Relaxed structures: R-3 MgTiO3(0001) on R-3c Ga2O3(0001)

1 cell of MgTiO3(0001) on 1 of Ga2O3(0001), with [2-1-10] along [1-210]; the film is strained by −1.2% and −1.2% in the plane and +1.0% along its normal. The learned potential PET-MAD placed the film on the substrate, for up to three pairs of terminations. DFT then relaxed up to 6 Å on each side of the interface, with the rest of the substrate held and the rest of the film rigid, and the same atoms of each slab alone.

The strained slab of R-3 MgTiO3(0001) alone (8 Mg, 24 O and 8 Ti atoms), relaxed in r2SCAN+rVV10:
40
Lattice="4.9855 0 0 -2.4927 4.3175 0 0 0 30.24" pbc="T T F"
Mg 2.498 1.436 6.692
O -0.643 1.486 7.018
O 1.532 3.008 7.019
O -0.874 4.13 7.018
Ti -2.487 4.314 7.868
Ti 0.005 2.875 8.358
O 0.721 1.373 9.241
O -1.653 3.007 9.241
O 0.949 4.246 9.241
Mg 2.498 1.436 10.206
Mg -2.487 4.314 10.741
O 1.809 0.069 11.674
O 4.028 1.523 11.674
O 1.66 2.716 11.673
Ti 0.006 2.876 12.497
Ti 2.499 1.436 13.097
O 0.846 1.596 13.921
O -1.523 2.789 13.92
O 0.694 4.242 13.921
Mg -2.487 4.315 14.835
Mg 0.006 2.875 15.405
O 1.535 0.084 16.32
O 4.152 1.277 16.32
O 1.809 2.947 16.32
Ti 2.499 1.437 17.143
Ti -2.487 4.315 17.743
O 3.339 0.157 18.567
O 0.97 1.35 18.567
O 3.187 2.803 18.567
Mg 0.005 2.876 19.507
Mg 2.498 1.437 20.033
O -0.708 1.498 20.997
O 1.556 2.945 20.995
O -0.829 4.182 20.996
Ti -2.487 4.313 21.871
Ti 0.006 2.873 22.371
O 0.655 1.383 23.218
O -1.61 3.056 23.216
O 0.972 4.182 23.215
Mg 2.498 1.434 23.604
